Relaxed crystal structures

Ta3MoS8 (Cm), relaxed in rev-vdW-DF2:
{"group": "Cm", "cell": {"a": 24.289, "b": 3.287, "c": 5.701, "beta": 94.5}, "sites": [["Ta", "2a", 0, 0, 0], ["Ta", "2a", 0.2504, 0, 0.7471], ["Ta", "2a", 0.4998, 0, 0.4994], ["Mo", "2a", 0.7505, 0, 0.2512], ["S", "2a", 0.0652, 0, 0.3551], ["S", "2a", 0.1872, 0, 0.0658], ["S", "2a", 0.3138, 0, 0.108], ["S", "2a", 0.435, 0, 0.8116], ["S", "2a", 0.5652, 0, 0.8547], ["S", "2a", 0.6863, 0, 0.5581], ["S", "2a", 0.8148, 0, 0.6011], ["S", "2a", 0.9348, 0, 0.3113]]}

MoS2 (P42/nmc), relaxed in rev-vdW-DF2:
{"group": "P4_2/nmc", "origin": 1, "cell": {"a": 3.678, "c": 10.329}, "sites": [["Mo", "2a", 0, 0, 0], ["S", "4d", 0, 0.5, 0.1269]]}

MoS3 (R-3), relaxed in rev-vdW-DF2:
{"group": "R-3", "cell": {"a": 5.851, "c": 16.445}, "sites": [["Mo", "6c", 0, 0, 0.3545], ["S", "18f", 0.3423, 0.0082, 0.0849]]}

MoS4 (Cmmm), relaxed in rev-vdW-DF2:
{"group": "Cmmm", "cell": {"a": 4.405, "b": 8.367, "c": 4.664}, "sites": [["Mo", "2a", 0, 0, 0], ["S", "4i", 0, 0.3596, 0], ["S", "4j", 0, 0.1272, 0.5]]}

Ta2S5 (C2/m), relaxed in rev-vdW-DF2:
{"group": "C2/m", "cell": {"a": 5.966, "b": 17.377, "c": 5.717, "beta": 90.43}, "sites": [["Ta", "4g", 0, 0.1898, 0], ["Ta", "4g", 0, 0.405, 0], ["S", "4i", 0.351, 0, 0.2546], ["S", "8j", 0.3312, 0.1997, 0.2508], ["S", "8j", 0.3287, 0.3957, 0.2569]]}

Mo2S3 (Fmm2), relaxed in rev-vdW-DF2:
{"group": "Fmm2", "cell": {"a": 13.82, "b": 4.435, "c": 6.371}, "sites": [["Mo", "8d", 0.1619, 0, 0.184], ["S", "4a", 0, 0, 0.1983], ["S", "8d", 0.1705, 0, 0.548]]}

Ta2MoS8 (Pban), relaxed in rev-vdW-DF2:
{"group": "Pban", "origin": 1, "cell": {"a": 15.846, "b": 5.975, "c": 5.615}, "sites": [["Mo", "2a", 0, 0, 0], ["Ta", "4g", 0.2035, 0, 0], ["S", "8m", 0.0833, 0.1993, 0.2314], ["S", "8m", 0.2973, 0.1791, 0.2642]]}

Mo5S12 (P622), relaxed in rev-vdW-DF2:
{"group": "P622", "cell": {"a": 10.414, "c": 5.617}, "sites": [["Mo", "2c", "1/3", "2/3", 0], ["Mo", "3f", 0.5, 0, 0], ["S", "12n", 0.6812, 0.1467, 0.2478]]}

Mo5S12 (C2), no spin, relaxed in rev-vdW-DF2:
{"group": "C2", "cell": {"a": 10.221, "b": 18.033, "c": 5.617, "beta": 84.99}, "sites": [["Mo", "2a", 0, 0.324, 0], ["Mo", "2a", 0, 0.6565, 0], ["Mo", "2a", 0, 0.5041, 0], ["Mo", "4c", 0.2476, 0.2537, -0.0021], ["S", "4c", 0.0805, 0.5789, 0.2839], ["S", "4c", 0.8602, 0.4334, 0.209], ["S", "4c", 0.2826, 0.1568, 0.2284], ["S", "4c", 0.177, 0.3406, 0.2615], ["S", "4c", 0.43, 0.271, 0.7638], ["S", "4c", 0.0964, 0.2404, 0.7259]]}

Ta2S5 (C2/m), relaxed in r2SCAN+rVV10:
{"group": "C2/m", "cell": {"a": 5.984, "b": 17.448, "c": 5.772, "beta": 90.39}, "sites": [["Ta", "4g", 0, 0.1893, 0], ["Ta", "4g", 0, 0.4053, 0], ["S", "4i", 0.3528, 0, 0.2499], ["S", "8j", 0.3307, 0.1995, 0.2445], ["S", "8j", 0.3275, 0.3951, 0.2519]]}

Ta2S5 (C2/m), relaxed in rev-vdW-DF2:
{"group": "C2/m", "cell": {"a": 5.971, "b": 17.407, "c": 6.252, "beta": 108.56}, "sites": [["Ta", "4g", 0, 0.1894, 0], ["Ta", "4g", 0, 0.4051, 0], ["S", "4i", 0.732, 0, 0.2458], ["S", "8j", 0.7508, 0.1997, 0.2408], ["S", "8j", 0.757, 0.3952, 0.2485]]}
